Relaxed crystal structures

Ti4Zn2O (Fd-3m), relaxed in r2SCAN:
{"group": "Fd-3m", "origin": 2, "cell": {"a": 11.547}, "sites": [["Ti", "16c", 0, 0, 0], ["Ti", "48f", 0.4414, 0.125, 0.125], ["Zn", "32e", 0.214, 0.214, 0.214], ["O", "16d", 0.5, 0.5, 0.5]]}

Ca3Pd7As4 (C2/m), relaxed in r2SCAN:
{"group": "C2/m", "cell": {"a": 15.755, "b": 4.126, "c": 9.575, "beta": 125.65}, "sites": [["Ca", "2a", 0, 0, 0], ["Ca", "4i", 0.3279, 0, 0.3306], ["Pd", "2c", 0, 0, 0.5], ["Pd", "4i", 0.1724, 0, 0.421], ["Pd", "4i", 0.3038, 0, 0.9695], ["Pd", "4i", 0.4879, 0, 0.7192], ["As", "4i", 0.1064, 0, 0.8215], ["As", "4i", 0.333, 0, 0.7341]]}

Ca2NiSi (R3m), relaxed in r2SCAN:
{"group": "R3m", "cell": {"a": 4.004, "c": 22.811}, "sites": [["Ca", "3a", 0, 0, 0], ["Ca", "3a", 0, 0, 0.1693], ["Ni", "3a", 0, 0, 0.4177], ["Si", "3a", 0, 0, 0.7514]]}

Ca2NiSi (Amm2), relaxed in r2SCAN:
{"group": "Amm2", "cell": {"a": 4.249, "b": 4.585, "c": 9.64}, "sites": [["Ca", "2a", 0, 0, 0.14], ["Ca", "2b", 0.5, 0, 0.8428], ["Ni", "2a", 0, 0, 0.4581], ["Si", "2b", 0.5, 0, 0.5269]]}
